Relaxed crystal structures

CdMn2Cl6 (Pnnm), relaxed in r2SCAN+U:
{"group": "Pnnm", "cell": {"a": 6.221, "b": 5.921, "c": 11.456}, "sites": [["Cd", "2a", 0, 0, 0], ["Mn", "4e", 0, 0, 0.3334], ["Cl", "4g", 0.3397, 0.2756, 0], ["Cl", "8h", 0.3311, 0.2678, 0.3286]]}
